Relaxed surfaces of Cs2RbBi2Ta3O12 (P21/m)

Miller indices refer to the conventional cell with roughly a = 13.0 Å, b = 7.5 Å, c = 8.4 Å, beta = 108.6°. A slab's termination, or an adsorbate's site, needn't be the most stable one. Unless it was free, the lattice is the bulk crystal's, which may come from another functional.

A (001) slab (8 Bi, 8 Cs, 48 O, 4 Rb and 12 Ta atoms), relaxed in r2SCAN+rVV10:
80
Lattice="7.4742 0 0 0 13.0718 0 0 0 30.1821" pbc="T T F"
Bi 1.869 8.039 8.137
Bi 5.606 1.571 8.202
Rb 5.606 10.279 8.316
O 1.869 6.267 9.13
O 0.345 8.972 9.133
O 3.392 8.972 9.133
O 4.064 2.439 9.209
O 7.147 2.439 9.209
Cs 5.606 5.525 9.218
O 5.606 12.821 9.166
Cs 1.869 12.728 9.321
O 5.606 8.649 10.821
O 4.234 11.048 10.847
O 6.978 11.048 10.847
O 1.869 2.108 10.94
O 0.454 4.539 10.889
O 3.283 4.539 10.889
Ta 1.869 5.858 11.075
Ta 0.015 9.16 11.125
Ta 3.722 9.16 11.125
Ta 3.742 2.642 11.192
Ta 7.47 2.642 11.192
Ta 5.606 12.462 11.173
O 4.209 0.723 11.398
O 7.002 0.723 11.398
O 5.606 3.179 11.428
O 0.508 7.285 11.399
O 3.229 7.285 11.399
O 1.869 9.705 11.434
Cs 5.606 6.002 12.722
Cs 1.869 12.657 12.832
O 1.869 5.494 13.072
O 4.061 9.303 13.114
O 7.15 9.303 13.114
O 5.606 12.038 13.139
O 0.326 2.814 13.153
O 3.412 2.814 13.153
Bi 1.869 3.754 14.139
Rb 1.869 7.883 14.146
Bi 5.606 10.225 14.085
Rb 5.606 0.062 16.036
Bi 5.606 4.191 16.043
Bi 1.869 10.792 16.098
O 4.063 5.131 17.029
O 7.149 5.131 17.029
O 1.869 8.979 17.043
O 5.606 2.452 17.111
O 0.324 11.715 17.068
O 3.413 11.715 17.068
Cs 5.606 8.36 17.351
Cs 1.869 1.943 17.46
O 5.606 11.312 18.748
O 4.245 0.661 18.783
O 6.966 0.661 18.783
O 1.869 4.766 18.754
O 0.472 7.222 18.784
O 3.265 7.222 18.784
Ta 0.004 5.303 18.99
Ta 3.733 5.303 18.99
Ta 1.869 8.555 19.009
Ta 5.606 2.088 19.107
Ta 3.752 11.857 19.058
Ta 7.459 11.857 19.058
O 5.606 5.838 19.242
O 4.191 3.406 19.293
O 7.02 3.406 19.293
O 0.496 9.969 19.335
O 3.241 9.969 19.335
O 1.869 12.368 19.361
Cs 5.606 8.289 20.861
Cs 1.869 2.42 20.964
O 0.327 5.506 20.973
O 3.41 5.506 20.973
O 1.869 8.196 21.016
O 4.082 12.045 21.049
O 7.129 12.045 21.049
O 5.606 1.678 21.052
Rb 1.869 10.738 21.866
Bi 1.869 6.374 21.98
Bi 5.606 12.979 22.046

A (210) slab (12 Bi, 12 Cs, 72 O, 6 Rb and 18 Ta atoms), relaxed in r2SCAN+rVV10 with the first 46 atoms held:
120
Lattice="8.2873 0 0 -4.1775 19.4133 0 0 0 30.7497" pbc="T T F"
Cs 3.193 1.55 12.864
Ta 3.18 11.319 12.939
O 2.432 13.162 13.022
Bi -1.128 16.189 12.959
Cs 6.678 1.864 13.242
O 3.706 6.744 13.275
O 0.104 14.641 13.483
O 1.611 18.405 13.493
Rb -0.385 11.91 13.653
O 4.906 11.977 13.733
O 2.175 4.487 14.009
Ta 4.11 5.025 14.129
Ta 2.021 14.732 14.129
O 6.044 5.563 14.249
O -0.864 17.487 14.525
Rb 4.427 17.553 14.605
O 2.432 11.059 14.765
O 3.938 14.823 14.775
O 4.513 3.306 14.983
Cs 1.542 8.186 15.015
O 1.611 16.302 15.236
Bi 5.17 13.275 15.299
Ta 0.863 18.145 15.319
O 4.426 0.578 15.351
Bi 0.933 3.681 15.435
Cs 5.027 8.5 15.394
O 1.556 13.544 15.624
O 3.794 5.876 15.887
O 2.175 2.13 15.962
O 2.632 18.762 16.064
O 0.104 11.236 16.304
Ta 4.11 2.148 16.513
Ta 2.021 11.854 16.513
O 3.938 12.472 16.723
O 1.41 4.946 16.962
O 6.044 2.166 17.064
O 0.249 17.833 17.14
O 2.486 10.164 17.402
Bi 7.286 0.614 17.591
Cs -0.985 15.208 17.632
O 3.794 3.717 17.676
Ta 3.18 5.564 17.707
Bi -1.128 10.434 17.728
O 2.432 7.406 17.791
O 3.706 0.989 18.044
Cs 2.5 15.522 18.011
Bi 4.013 3.351 7.956
O 5.023 1.488 8.12
Cs 5.748 8.085 8.221
O 5.003 10.805 8.245
O 5.511 4.604 8.584
Rb 0.001 17.455 8.708
O 3.003 12.741 8.946
O 7.844 0.551 9.078
O 1.973 10.06 9.076
Ta 3.642 11.087 9.384
O -2.635 17.347 9.434
Ta 6.179 1.172 9.59
O 3.582 3.431 9.947
O 2.292 16.827 10.008
O 4.209 9.132 10.28
Cs 4.457 14.817 10.298
Bi -3.089 19.026 10.329
Cs 0.922 13.78 10.422
O 6.321 2.744 10.517
Ta 5.228 4.622 10.598
O 4.401 6.292 10.589
Bi 0.851 9.345 10.619
O 1.269 19.393 10.767
Rb 1.731 5.061 11.206
O 6.952 5.25 11.227
O 4.037 11.623 11.23
O 2.028 7.808 11.378
O 0.089 17.022 11.564
Ta 4.008 8.021 11.721
Ta 2.045 17.522 11.677
O 3.821 18.473 11.814
O 1.458 10.759 12.012
O 5.974 7.987 12.238
O 4.516 4.174 12.333
O 2.539 15.939 12.638
Bi -1.066 6.518 12.863
O 3.716 9.437 13.002
O 0.086 8.914 18.338
O 1.572 12.727 18.262
Rb -0.444 6.098 18.672
O 4.732 6.216 18.753
Ta 0.01 18.756 18.847
Ta 2.077 8.917 18.934
O 1.917 19.057 18.967
O -1.908 18.1 19.066
O -0.907 11.785 19.292
O 2.139 5.239 19.418
O 3.995 9.093 19.505
Rb 4.362 11.824 19.475
Cs 1.873 2.393 19.811
O 0.47 16.95 19.868
O 1.58 10.611 19.988
Ta 0.832 12.353 20.022
O -0.006 14.26 20.165
Bi 4.984 7.498 20.384
O 1.733 7.803 20.373
Bi -3.279 17.518 20.481
O 4.024 0.268 20.651
O 2.52 13.288 20.782
O -2.085 15.921 21.107
Ta 1.993 5.798 21.231
Ta -0.165 15.838 21.216
O 0.262 6.078 21.739
O 3.713 6.686 21.78
O -2.731 18.934 21.898
O 2.394 4.184 21.984
O 0.421 12.145 21.994
Cs 0.048 9.062 22.177
Ta -0.855 19.125 22.284
O -0.225 17.401 22.54
O 0.962 15.102 22.589
Bi 1.944 13.315 22.757
Cs 4.801 3.564 23.108
O 3.729 0.89 23.547

A (11-1) slab (12 Bi, 12 Cs, 72 O, 6 Rb and 18 Ta atoms), relaxed in r2SCAN+rVV10 with the first 58 atoms held:
120
Lattice="11.1599 0 0 3.0519 12.6884 0 0 0 33.798" pbc="T T F"
Bi 3.187 8.279 13.025
Bi 7.261 1.822 13.069
O 5.314 2.458 13.24
O 12.41 8.916 13.199
O 9.96 12.505 13.187
O 2.991 6.254 13.293
O 11.098 1.647 13.608
O 7.06 7.876 13.642
Cs 4.771 11.547 13.761
O 2.699 1.737 14.028
O 8.286 10.422 13.988
O 1.226 4.138 14.067
Cs 9.15 4.971 14.113
O 9.851 8.135 14.058
Rb 11.292 10.916 14.772
Ta 1.148 2.408 15.023
Ta 8.254 8.752 15.023
Rb 5.216 6.588 15.275
Cs 7.358 12.533 15.933
O 1.071 0.678 15.98
O 10.757 3.079 16.019
O 6.657 9.37 15.988
O 8.222 7.083 16.058
Cs 11.738 5.958 16.285
O 2.359 3.169 16.438
O 9.449 9.628 16.404
O 8.143 2.358 16.807
O 4.098 8.589 16.848
O 13.518 11.25 16.753
O 6.549 4.999 16.859
Bi 6.195 2.995 16.978
Bi 13.321 9.226 17.022
O 5.11 11.186 17.426
O 9.258 4.891 17.453
Ta 9.805 3.01 17.732
Ta 5.751 9.354 17.732
Ta 3.64 12.507 17.658
Ta 7.863 6.201 17.806
O 10.353 1.13 18.012
O 6.393 7.523 18.038
Bi 9.341 9.483 18.443
Bi 2.256 3.026 18.487
O 1.902 1.021 18.605
O 7.404 10.12 18.617
O 11.468 3.662 18.658
O 9.145 7.459 18.711
O 6.092 2.851 19.026
O 13.214 9.08 19.06
Cs 7.873 0.063 19.18
O 8.853 2.941 19.446
O 3.28 11.626 19.406
O 7.38 5.342 19.485
Cs 4.144 6.175 19.531
O 4.845 9.339 19.476
Rb 6.287 12.12 20.19
Ta 7.302 3.612 20.441
Ta 3.248 9.956 20.441
Rb 11.37 7.792 20.693
O 5.876 1.735 8.231
O 2.241 6.918 8.216
Cs 10.575 10.239 8.262
O 13.292 9.653 9.015
O 8.077 0.161 9.142
Cs 4.002 4.205 9.14
Cs 6.152 12.094 9.38
Rb 10.672 5.642 9.509
Ta 6.569 1.024 9.72
Ta 2.165 7.952 9.681
O 8.902 11.995 10.43
O 11.553 8.121 10.49
O 4.681 1.687 10.671
O 2.074 6.008 10.738
O 3.629 8.312 11.015
O 7.463 2.181 11.052
Cs 12.531 11.381 11.11
O 1.972 1.146 11.396
O 11.483 3.898 11.42
O 9.057 7.383 11.443
O 7.276 9.999 11.429
Bi 11.211 1.885 11.548
Bi 7.073 7.963 11.576
O 3.064 3.661 11.972
O 10.102 9.981 12.04
Ta 8.596 11.268 12.208
Ta 3.714 1.847 12.254
Ta 1.746 5.051 12.299
Ta 10.702 8.102 12.278
O 7.224 12.568 12.627
O 11.375 6.347 12.677
Cs 10.742 1.286 21.133
Cs 6.834 7.806 21.227
O 7.078 1.77 21.337
O 5.59 4.236 21.376
O 12.742 10.607 21.387
O 3.189 8.28 21.471
O 4.375 10.816 21.897
O 8.31 4.153 22.069
O 1.701 6.11 22.181
O 10.128 9.96 22.289
O 4.399 6.2 22.913
O 11.338 12.505 22.95
Ta 6.887 1.157 23.07
Ta 4.974 4.349 23.12
Ta 11.935 10.542 23.088
Ta 2.919 7.489 23.229
O 12.535 8.755 23.397
O 8.636 12.451 23.385
O 5.56 2.508 23.489
O 3.175 3.773 23.478
Bi 1.417 4.837 23.741
Bi 8.925 10.446 23.889
Bi 4.311 10.753 23.942
Bi 8.319 4.193 24.113
O 4.101 8.724 24.133
O 13.48 11.267 24.125
O 8.066 2.128 24.328
O 6.409 4.931 24.29
O 2.284 6.391 24.758
O 10.719 10.64 24.827
Rb 9.002 0.035 25.894

A (110) slab (8 Bi, 8 Cs, 48 O, 4 Rb and 12 Ta atoms), relaxed in r2SCAN+rVV10 with the first 31 atoms held:
80
Lattice="8.2873 0 0 -4.1775 14.4666 0 0 0 29.188" pbc="T T F"
Cs 1.542 11.951 13.005
O -2.243 9.222 13.146
O 4.281 0.789 13.216
Ta 6.199 1.441 13.21
O -0.172 2.093 13.204
Cs 3.193 4.976 13.161
Ta 4.11 8.674 13.21
O 2.175 8.127 13.274
Cs -3.261 12.372 13.259
Cs 6.678 5.398 13.415
O 6.664 0.139 14.607
O 5.788 2.769 14.599
O 4.513 7.333 14.583
O 3.794 10.057 14.589
Bi 3.049 0.5 14.825
Bi 0.933 7.836 14.887
O 4.426 4.879 15.83
O 0.104 13.678 15.83
O 3.314 2.242 15.876
Rb 0.317 2.331 15.929
O 2.175 6.545 15.896
O 1.41 9.534 15.911
O 2.432 12.13 15.882
Ta 5.04 3.125 16.408
Ta 4.11 6.743 16.41
Ta 3.18 10.362 16.411
Ta 2.021 13.977 16.41
O 6.81 3.953 16.908
O 6.044 6.942 16.924
O 4.906 11.245 16.944
O 3.938 14.276 16.99
Bi 4.732 4.448 7.657
Bi 2.448 12.503 7.696
O 6.696 4.264 8.203
O 3.916 13.842 8.198
O 3.382 10.842 8.519
O 4.3 6.224 8.678
Rb 0.538 5.911 9.154
O 4.461 3.223 9.289
O 6.787 1.541 9.51
O 4.861 8.796 9.506
O 1.655 13.224 9.456
Ta 6.354 3.325 10.042
Ta 4.418 10.597 10.118
Ta 3.347 14.244 10.068
Ta 5.267 7.011 10.163
Rb 3.945 0.524 10.267
O -1.203 7.699 10.522
O -0.041 3.653 10.587
O 6 5.277 10.579
O -2.005 10.852 10.582
O 4.05 12.458 10.606
O 0.929 0.594 10.658
Bi -0.86 9.437 11.618
Bi 1.163 2.363 11.678
O 4.34 7.234 11.741
O 3.625 9.965 11.681
O 6.632 0.095 11.774
O 5.748 2.765 11.756
O 5.769 1.344 16.904
O 3.849 8.613 16.9
Rb -0.25 11.124 17.237
Bi -0.979 5.686 17.922
O 4.236 3.471 18.114
O 2.52 10.681 18.147
Bi -3.195 12.936 18.121
O 1.394 13.256 18.126
O 3.807 6.142 18.155
Cs 5.415 8.965 19.298
Cs 3.935 0.903 19.442
Cs 1.852 7.889 19.484
O 6.141 5.693 19.625
Ta 4.429 4.709 19.681
Ta 1.961 12.238 19.651
O 3.982 12.293 19.714
O 0.694 11.007 20.078
O 4.955 3.274 20.706
O 3.116 5.45 20.656
O 1.711 13.593 20.848
Cs 6.918 1.619 21.749

A (111) slab (12 Bi, 12 Cs, 72 O, 6 Rb and 18 Ta atoms), relaxed in r2SCAN+rVV10 with the first 59 atoms held:
120
Lattice="11.1599 0 0 1.9036 14.9369 0 0 0 31.9342" pbc="T T F"
Cs 4.771 1.001 12.815
O 7.251 2.583 12.785
O 5.04 4.302 12.847
O 7.655 5.371 12.828
O 8.297 10.066 12.839
O 6.002 11.663 12.793
O 8.561 12.824 12.768
Cs 6.048 8.055 12.889
O 9.96 2.077 13.115
Rb 2.036 14.771 13.052
O 10.416 5.128 13.182
O 11.352 12.7 13.242
O 11.048 9.533 13.255
Bi 3.093 4.616 13.426
Bi 4.065 11.975 13.375
Ta 6.703 4.08 13.957
Ta 7.655 11.548 13.957
Bi 10.313 3.543 14.487
Bi 11.245 11.121 14.539
O 2.99 3.032 14.732
O 3.958 10.396 14.672
O 4.261 13.563 14.659
O 3.446 6.082 14.799
Rb 2.114 8.325 14.862
Cs 7.358 0.105 15.025
O 5.751 2.789 15.086
O 8.366 3.857 15.067
O 6.156 5.577 15.129
Cs 8.635 7.158 15.099
O 6.749 10.272 15.146
O 9.308 11.433 15.121
O 7.013 13.031 15.075
O 4.122 0.644 15.661
O 5.12 8.097 15.76
Ta 5.543 13.772 16.193
Ta 4.2 2.529 16.258
Ta 4.761 6.222 16.323
Ta 5.152 9.997 16.258
O 5.184 11.897 16.757
O 4.278 4.413 16.855
O 11.194 1.2 17.45
O 2.649 2.269 17.43
O 3.291 6.964 17.442
O 12.156 8.561 17.395
O 3.555 9.722 17.37
Cs 1.669 12.836 17.417
O 4.148 14.417 17.388
Cs 1.042 4.953 17.492
Rb 8.19 11.669 17.655
O 6.858 13.912 17.717
O 5.411 2.026 17.784
O 6.346 9.598 17.844
O 6.043 6.431 17.858
Bi 9.247 1.514 18.029
Bi 10.219 8.873 17.977
Ta 1.697 0.978 18.559
Ta 2.649 8.446 18.559
Bi 5.308 0.441 19.09
Bi 6.239 8.019 19.142
Cs 10.497 11.238 7.653
O 9.769 7.096 8.04
O 9.248 0.385 8.081
O 11.989 8.959 8.187
Cs 8.797 3.959 8.252
O 12.679 12.914 8.293
Bi 7.286 0.272 8.635
O 1.61 6.263 8.8
Bi 7.956 7.669 8.827
Ta 11.449 7.44 9.062
Ta 12.557 14.465 9.257
O 1.173 0.162 9.361
O 9.295 13.557 9.91
Cs 0.966 3.458 10.045
O 7.326 1.754 10.055
O 8.602 9.199 10.065
Cs 2.012 10.736 10.104
O 7.84 6.186 10.22
O 10.593 5.997 10.408
Rb 7.315 11.625 10.372
O 10.051 1.192 10.513
O 11.295 8.545 10.743
O 11.991 13.461 10.853
O 9.106 3.769 11.061
O 10.148 11.218 11.156
Ta 8.66 1.921 11.525
Ta 9.216 5.667 11.608
Ta 10.219 13.145 11.636
Ta 9.813 9.298 11.683
O 8.208 0.066 12.209
O 9.208 7.555 12.295
Rb 7.248 4.14 17.561
O 10.441 10.482 19.244
O 10.891 14.769 19.249
O 9.449 3.159 19.282
O 10.051 7.318 19.315
O 3.32 0.71 19.621
O 4.27 8.266 19.725
O 2.04 9.945 19.724
Cs 4.397 11.921 19.656
O 1.192 2.491 19.826
O 1.717 7.16 19.764
O 2.671 14.609 19.819
Cs 3.568 4.601 19.907
O 11.222 4.982 20.221
O 12.1 12.516 20.177
Ta 10.834 3.158 20.669
Ta 11.686 10.648 20.745
Ta 12.182 14.409 20.667
Ta 11.235 6.924 20.81
O 10.19 1.354 21.118
O 11.357 8.788 21.324
O 10.394 11.4 22.066
O 9.856 6.43 22.159
Rb 2.991 8.473 22.206
O 1.857 10.974 22.32
O 1.349 6.263 22.355
O 10.911 3.587 22.535
O 12.049 13.924 22.516
Bi 11.028 5.419 23.505
Bi 11.723 12.104 23.458

A (111) slab (20 Bi, 20 Cs, 120 O, 10 Rb and 30 Ta atoms), relaxed in r2SCAN+rVV10 with the first 59 atoms held:
200
Lattice="11.1599 0 0 1.9036 14.9369 0 0 0 41.1393" pbc="T T F"
O 11.194 1.2 17.45
O 2.649 2.269 17.43
O 3.291 6.964 17.442
O 12.156 8.561 17.395
O 3.555 9.722 17.37
Cs 1.669 12.836 17.417
O 4.148 14.417 17.388
Cs 1.042 4.953 17.492
Rb 8.19 11.669 17.655
O 6.858 13.912 17.717
O 5.411 2.026 17.784
O 6.346 9.598 17.844
O 6.043 6.431 17.858
Bi 9.247 1.514 18.029
Bi 10.219 8.873 17.977
Ta 1.697 0.978 18.559
Ta 2.649 8.446 18.559
Bi 5.308 0.441 19.09
Bi 6.239 8.019 19.142
O 10.112 7.294 19.275
O 10.415 10.461 19.261
O 11.047 14.867 19.335
O 9.601 2.98 19.402
Rb 8.268 5.223 19.464
Cs 4.256 11.939 19.627
O 3.36 0.755 19.669
O 1.15 2.475 19.731
Cs 3.63 4.056 19.702
O 1.743 7.17 19.749
O 4.302 8.331 19.724
O 2.007 9.929 19.677
O 2.649 14.624 19.689
O 12.18 12.479 20.264
O 11.274 4.995 20.362
Ta 11.697 10.67 20.796
Ta 10.915 3.12 20.926
Ta 11.306 6.895 20.861
Ta 12.258 14.364 20.861
O 11.338 8.795 21.359
O 10.432 1.311 21.458
O 9.445 3.862 22.044
O 7.15 5.459 21.998
O 9.709 6.62 21.973
Cs 7.823 9.734 22.02
O 10.302 11.315 21.99
O 10.707 14.104 22.033
Cs 7.196 1.851 22.094
O 8.092 13.035 22.052
Rb 3.184 8.567 22.257
O 1.852 10.81 22.32
O 1.341 6.496 22.447
O 2.308 13.861 22.387
O 1.037 3.329 22.46
Bi 5.213 5.771 22.58
Bi 6.145 13.349 22.632
Ta 8.803 5.344 23.162
Ta 9.755 12.813 23.162
Bi 1.233 4.917 23.744
Bi 2.205 12.276 23.693
Cs 10.808 11.29 7.869
O 10.029 7.032 8.185
O 9.615 0.324 8.308
Cs 8.866 3.967 8.43
O 12.184 8.934 8.397
O 1.932 12.909 8.574
Bi 7.63 0.19 8.779
Bi 8.223 7.694 8.902
O 1.865 6.284 9.121
Ta 11.656 7.424 9.296
Ta 12.876 14.432 9.56
O 1.474 0.157 9.829
Cs 1.102 3.488 10.149
O 8.941 9.234 10.09
O 9.635 13.487 10.051
O 7.52 1.692 10.181
O 7.945 6.235 10.318
Cs 2.27 10.65 10.281
Rb 7.555 11.622 10.417
O 10.702 5.959 10.549
O 10.258 1.219 10.726
O 11.529 8.492 10.987
O 12.278 13.449 11.133
O 9.19 3.772 11.22
O 10.454 11.195 11.36
Ta 8.832 1.917 11.696
Ta 9.326 5.688 11.763
Ta 9.998 9.304 11.824
Ta 10.47 13.128 11.871
O 8.362 0.056 12.325
Cs 4.995 0.866 12.386
Cs 5.834 7.426 12.37
O 9.289 7.575 12.351
O 8.372 10.098 12.806
O 6.075 11.725 12.781
O 8.719 12.799 12.789
O 7.284 2.552 12.886
O 5.075 4.321 12.899
O 7.687 5.371 12.938
Rb 0.55 0.14 13.036
O 10.457 5.184 13.323
Bi 4.106 11.963 13.315
O 9.976 2.092 13.356
Bi 3.113 4.564 13.399
O 11.044 9.499 13.518
O 11.46 12.741 13.579
Ta 7.722 11.528 13.921
Ta 6.781 4.036 13.96
O 2.946 3.025 14.747
Bi 10.296 3.619 14.654
O 3.953 10.43 14.67
O 4.26 13.512 14.661
O 3.424 6.04 14.794
Rb 2.138 8.305 14.83
Bi 11.252 11.091 14.772
Cs 8.274 7.58 15.042
Cs 7.312 0.177 15.054
O 5.734 2.788 15.123
O 6.751 10.29 15.14
O 7.027 13.03 15.075
O 8.332 3.842 15.221
O 6.141 5.564 15.168
O 9.277 11.388 15.206
O 4.103 0.629 15.654
O 5.113 8.094 15.755
Ta 5.557 13.733 16.148
Ta 4.198 2.506 16.201
Ta 5.154 9.984 16.198
Ta 4.756 6.172 16.284
O 5.195 11.887 16.789
O 4.248 4.402 16.887
Rb 3.295 2.151 23.911
O 5.439 7.333 23.934
O 5.099 4.272 23.985
O 6.04 11.832 24.044
O 6.503 14.812 24.017
Cs 10.475 8.748 24.108
Cs 9.854 0.967 24.191
O 10.444 5.229 24.335
O 8.176 6.854 24.316
O 11.409 12.581 24.312
O 7.895 4.101 24.407
O 8.819 11.555 24.381
O 9.232 14.302 24.399
O 7.149 9.423 24.939
O 6.246 1.935 24.969
Ta 6.76 7.587 25.41
Ta 5.906 0.096 25.512
Ta 6.337 3.846 25.527
Ta 7.262 11.321 25.51
O 6.362 5.726 26.071
O 7.389 13.181 26.138
Cs 4.167 13.745 26.44
O 2.19 2.399 26.535
Cs 3.225 6.25 26.483
O 4.406 0.754 26.634
O 4.724 3.533 26.646
O 5.334 8.235 26.67
O 5.706 11.028 26.75
Bi 11.372 2.702 26.915
Rb 9.344 5.499 26.882
O 3.113 9.868 26.883
Rb 10.312 12.943 26.857
O 8.045 7.775 26.967
O 7.135 0.325 27.085
O 7.491 3.378 27.114
Bi 12.28 10.088 27.067
O 8.493 10.797 27.052
Ta 3.82 2.227 27.752
Ta 4.896 9.682 27.816
O 11.132 1.084 28.171
O 11.567 4.276 28.222
O 12.029 8.438 28.309
O 12.423 11.765 28.297
Bi 8.434 9.22 28.36
Bi 7.419 1.821 28.452
O 2.795 0.921 28.878
O 3.165 3.688 28.922
O 6.464 9.458 28.941
O 5.41 2.027 28.957
Cs 5.508 5.696 29.14
O 3.917 8.326 29.09
O 4.265 11.189 29.117
Cs 6.469 13.273 29.117
O 2.126 6.225 29.241
O 3.012 13.663 29.184
Ta 1.059 0.65 29.745
Ta 2.189 8.122 29.728
Ta 2.624 11.814 29.705
Ta 1.564 4.392 29.803
O 2.021 10.012 30.155
O 1.141 2.537 30.281
O 10.683 0.211 30.95
O 11.369 5.217 31.014
O 2.142 0.054 31.441
Rb 3.886 2.161 31.376
O 2.771 4.662 31.493
O 2.469 12.34 31.538
O 1.961 7.655 31.574
Bi 1.455 5.878 32.505
Bi 2.446 14.197 32.454

A (100) slab (4 Bi, 4 Cs, 24 O, 2 Rb and 6 Ta atoms), relaxed in r2SCAN+rVV10 with the first 17 atoms held:
40
Lattice="7.4742 0 0 0 8.2873 0 0 0 28.7663" pbc="T T F"
O 5.606 1.41 12.218
Cs 1.869 1.542 12.786
Ta 5.606 3.18 13.186
Cs 1.869 5.027 13.278
Rb 5.606 7.902 14.113
O 5.606 4.906 14.216
O 4.24 2.432 14.425
O 6.971 2.432 14.425
O 0.342 0.104 15.724
O 3.395 0.104 15.724
O 1.869 2.486 15.886
Ta 0 2.021 16.279
Ta 3.737 2.021 16.279
Bi 5.606 5.17 16.251
Bi 1.869 7.159 16.308
O 4.079 3.938 16.835
O 7.132 3.938 16.835
O 0.632 4.618 8.346
Bi 1.478 6.432 8.833
O 3.304 5.579 9.321
O 4.104 2.121 9.609
O 7.262 2.119 9.792
O 5.642 4.383 9.761
Ta 0.011 4.041 10.101
Bi 5.686 0.888 10.195
Ta 3.784 3.921 10.177
O 1.937 3.591 10.624
O 0.556 6.002 10.634
O 7.009 3.83 12.043
O 4.193 3.958 12.016
O 5.583 1.529 16.681
O 0.535 1.534 18.036
O 3.241 1.846 18.192
O 1.687 7.268 18.386
Rb 1.846 4.189 18.573
Cs 6.118 7.619 18.975
Ta 2.206 0.667 19.333
Cs 5.837 2.688 19.748
O 3.695 0.062 20.187
O 1.155 1.367 20.62

A (20-1) slab (12 Bi, 12 Cs, 72 O, 6 Rb and 18 Ta atoms), relaxed in r2SCAN+rVV10 with the first 34 atoms held:
120
Lattice="7.4742 0 0 0 17.5244 0 0 0 35.5441" pbc="T T F"
Bi 5.606 7.942 15.422
Bi 1.869 16.769 15.526
Cs 5.606 11.753 15.639
Cs 1.869 2.895 16.163
O 4.204 4.683 16.207
O 7.007 4.683 16.207
O 0.503 13.542 16.17
O 3.234 13.542 16.17
O 4.075 7.476 16.713
O 7.137 7.476 16.713
O 0.342 16.31 16.81
O 3.395 16.31 16.81
O 1.869 5.774 17.176
O 5.606 14.613 17.165
Rb 5.606 0.271 17.604
Ta 0 5.799 17.772
Ta 3.737 5.799 17.772
Ta 0 14.562 17.772
Ta 3.737 14.562 17.772
Rb 1.869 11.328 17.94
O 5.606 5.825 18.368
O 1.869 14.511 18.379
O 4.079 12.813 18.734
O 7.132 12.813 18.734
O 0.338 4.123 18.831
O 3.399 4.123 18.831
O 0.467 6.916 19.337
O 3.27 6.916 19.337
Cs 5.606 8.704 19.382
O 4.24 15.582 19.374
O 6.971 15.582 19.374
Cs 1.869 17.37 19.905
Bi 5.606 12.354 20.018
Bi 1.869 3.657 20.122
O 5.606 10.913 8.565
Cs 1.869 11.151 8.895
O 5.606 7.845 9.081
Bi 5.606 12.847 9.438
Bi 1.869 3.417 9.578
Ta 5.606 9.454 9.827
O 0.514 1.956 10.325
O 3.224 1.956 10.325
Cs 1.869 7.176 10.532
O 4.059 12.451 10.695
O 7.152 12.451 10.695
O 4.053 9.643 10.841
O 7.158 9.643 10.841
O 0.504 4.515 10.952
O 3.233 4.515 10.952
O 5.606 2.937 11.523
Rb 5.606 5.834 11.453
O 1.869 11.098 11.632
Rb 1.869 17.427 11.556
Ta 0.01 2.885 11.977
Ta 3.727 2.885 11.977
Ta 0.045 11.173 12.274
Ta 3.692 11.173 12.274
O 1.869 2.756 12.68
O 5.606 11.262 12.654
O 4.014 1.081 12.946
O 7.197 1.081 12.946
Cs 5.606 14.498 13.286
O 0.317 9.713 13.518
O 3.42 9.713 13.518
O 0.451 12.597 13.493
O 3.286 12.597 13.493
O 4.212 3.973 13.562
O 6.999 3.973 13.562
Cs 1.869 5.629 14.012
Bi 5.606 0.662 14.148
O 5.606 6.237 14.302
O 1.869 15.058 14.291
Bi 1.869 9.302 14.844
Ta 1.869 13.172 14.824
Ta 5.606 4.275 14.901
O 5.606 2.311 15.395
O 1.869 11.254 15.42
O 5.606 0.345 20.124
O 1.869 9.287 20.149
Ta 1.869 7.324 20.643
Bi 5.606 2.296 20.7
Ta 5.606 15.952 20.72
O 1.869 5.361 21.242
O 5.606 14.065 21.253
Bi 1.869 10.937 21.396
Cs 5.606 5.969 21.532
O 4.054 1.886 22.026
O 7.157 1.886 22.026
O 0.475 7.626 21.982
O 3.262 7.626 21.982
O 4.188 16.526 22.051
O 7.024 16.526 22.051
Cs 1.869 14.625 22.258
O 0.277 10.518 22.598
O 3.46 10.518 22.598
O 1.869 0.337 22.89
O 5.606 8.843 22.864
Ta 3.782 0.426 23.27
Ta 7.429 0.426 23.27
Ta 3.747 8.713 23.568
Ta 7.464 8.713 23.568
O 5.606 0.501 23.912
O 1.869 8.662 24.021
Rb 5.606 11.696 23.988
Rb 1.869 5.765 24.091
O 4.241 7.083 24.592
O 6.97 7.083 24.592
O 0.316 1.956 24.703
O 3.421 1.956 24.703
O 0.322 16.672 24.849
O 3.415 16.672 24.849
Cs 5.606 4.423 25.013
O 4.251 9.643 25.219
O 6.961 9.643 25.219
Ta 1.869 2.145 25.717
Bi 5.606 8.181 25.966
Bi 1.869 16.276 26.106
O 1.869 3.754 26.463
Cs 5.606 0.448 26.649
O 1.869 0.686 26.979
